Relaxed structures from a DFT study of the (20-21) twin boundary in WC-type WC

They can include metastable forms and reference structures, such as a clean host or a free molecule. Learned potentials proposed many of the starting structures, and made any amorphous part.

One form of the boundary (WC), relaxed in r2SCAN:
{"group": "Cmc2_1", "cell": {"a": 2.913, "b": 12.414, "c": 25.34}, "sites": [["C", "4a", 0, 0.0005, 0.7765], ["C", "4a", 0, 0.0355, 0.504], ["C", "4a", 0, 0.0801, 0.7337], ["C", "4a", 0, 0.127, 0.1907], ["C", "4a", 0, 0.1732, 0.9586], ["C", "4a", 0, 0.2013, 0.3218], ["C", "4a", 0, 0.2447, 0.5496], ["C", "4a", 0, 0.3374, 0.1392], ["C", "4a", 0, 0.3824, 0.9129], ["C", "4a", 0, 0.4096, 0.3679], ["C", "4a", 0, 0.4527, 0.5955], ["W", "4a", 0, 0.0412, 0.3597], ["W", "4a", 0, 0.0846, 0.587], ["W", "4a", 0, 0.1239, 0.0419], ["W", "4a", 0, 0.1675, 0.8154], ["W", "4a", 0, 0.2497, 0.4056], ["W", "4a", 0, 0.293, 0.2201], ["W", "4a", 0, 0.294, 0.6328], ["W", "4a", 0, 0.3326, 0.9964], ["W", "4a", 0, 0.3744, 0.7687], ["W", "4a", 0, 0.4587, 0.451], ["W", "4a", 0, 0.4975, 0.1773]]}

One form of the boundary (WC), relaxed in r2SCAN:
{"group": "Cmc2_1", "cell": {"a": 2.913, "b": 12.414, "c": 25.93}, "sites": [["C", "4a", 0, 0.0093, 0.9806], ["C", "4a", 0, 0.0377, 0.6996], ["C", "4a", 0, 0.0724, 0.7526], ["C", "4a", 0, 0.1609, 0.3105], ["C", "4a", 0, 0.176, 0.1596], ["C", "4a", 0, 0.1997, 0.5254], ["C", "4a", 0, 0.2172, 0.9363], ["C", "4a", 0, 0.367, 0.3464], ["C", "4a", 0, 0.3825, 0.114], ["C", "4a", 0, 0.408, 0.5693], ["C", "4a", 0, 0.4294, 0.8912], ["W", "4a", 0, 0.0036, 0.8379], ["W", "4a", 0, 0.0402, 0.5619], ["W", "4a", 0, 0.1133, 0.2387], ["W", "4a", 0, 0.1687, 0.0176], ["W", "4a", 0, 0.2054, 0.3856], ["W", "4a", 0, 0.217, 0.7947], ["W", "4a", 0, 0.2484, 0.6071], ["W", "4a", 0, 0.3337, 0.1979], ["W", "4a", 0, 0.3778, 0.9734], ["W", "4a", 0, 0.4141, 0.4284], ["W", "4a", 0, 0.4578, 0.6496]]}

One form of the boundary (WC), relaxed in r2SCAN:
{"group": "Cmc2_1", "cell": {"a": 2.913, "b": 12.414, "c": 26.031}, "sites": [["C", "4a", 0, 0.0297, 0.0497], ["C", "4a", 0, 0.0762, 0.8262], ["C", "4a", 0, 0.1147, 0.2679], ["C", "4a", 0, 0.1376, 0.373], ["C", "4a", 0, 0.1794, 0.5945], ["C", "4a", 0, 0.1963, 0.2282], ["C", "4a", 0, 0.2384, 0.0056], ["C", "4a", 0, 0.3437, 0.4168], ["C", "4a", 0, 0.3864, 0.6368], ["C", "4a", 0, 0.403, 0.1856], ["C", "4a", 0, 0.4473, 0.9612], ["W", "4a", 0, 0.021, 0.6305], ["W", "4a", 0, 0.024, 0.9097], ["W", "4a", 0, 0.1847, 0.4539], ["W", "4a", 0, 0.1896, 0.0866], ["W", "4a", 0, 0.2277, 0.6772], ["W", "4a", 0, 0.2308, 0.8651], ["W", "4a", 0, 0.3516, 0.2718], ["W", "4a", 0, 0.3934, 0.4981], ["W", "4a", 0, 0.3977, 0.0424], ["W", "4a", 0, 0.439, 0.7156], ["W", "4a", 0, 0.4431, 0.8226]]}

The cleaved cell (22 C and 22 W atoms), relaxed in r2SCAN:
44
Lattice="2.9127 0 0 -1.4563 6.2071 0 0 0 38.3396" pbc="T T F"
W 0.001 1.4 7.135
C 0.001 6.124 7.314
W 0.001 4.15 8.182
C 1.457 2.524 8.321
W 1.457 0.536 9.36
C 1.457 5.066 9.535
W 1.457 3.123 10.486
C 0.001 1.491 10.687
W 1.457 5.705 11.651
C 0.001 4.07 11.839
W 0.001 2.094 12.798
C 1.457 0.455 12.988
W 0.001 4.685 13.951
C 1.457 3.052 14.144
W 1.457 1.065 15.095
C 1.457 5.635 15.307
W 1.457 3.665 16.254
C 0.001 2.033 16.417
W 0.001 0.045 17.382
C 0.001 4.644 17.718
W 0.001 2.584 18.466
C 1.457 1.007 18.81
W 1.457 4.66 19.695
C 1.457 0.019 19.892
W 1.457 2.09 20.882
C 0.001 3.719 21.042
W 0.001 5.706 22.002
C 0.001 1.133 22.21
W 0.001 3.118 23.166
C 1.457 4.757 23.351
W 0.001 0.522 24.318
C 1.457 2.161 24.508
W 1.457 4.138 25.469
C 0.001 5.775 25.66
W 1.457 1.543 26.613
C 0.001 3.186 26.8
W 0.001 5.169 27.781
C 0.001 0.586 27.987
W 0.001 2.552 28.893
C 1.457 4.202 29.098
W 0.001 0.013 30.112
C 1.457 1.655 30.286
W 1.457 3.618 31.107
C 0.001 5.034 31.204
